Relaxed crystal structures

SrCrAs2 (P21/m), relaxed in PBE:
{"group": "P2_1/m", "cell": {"a": 4.041, "b": 3.923, "c": 11.331, "beta": 88.58}, "sites": [["Cr", "2e", 0.7498, 0.25, -0.0018], ["Sr", "2e", 0.2317, 0.25, 0.2732], ["As", "2e", 0.259, 0.25, 0.8639], ["As", "2e", 0.7023, 0.25, 0.4962]]}
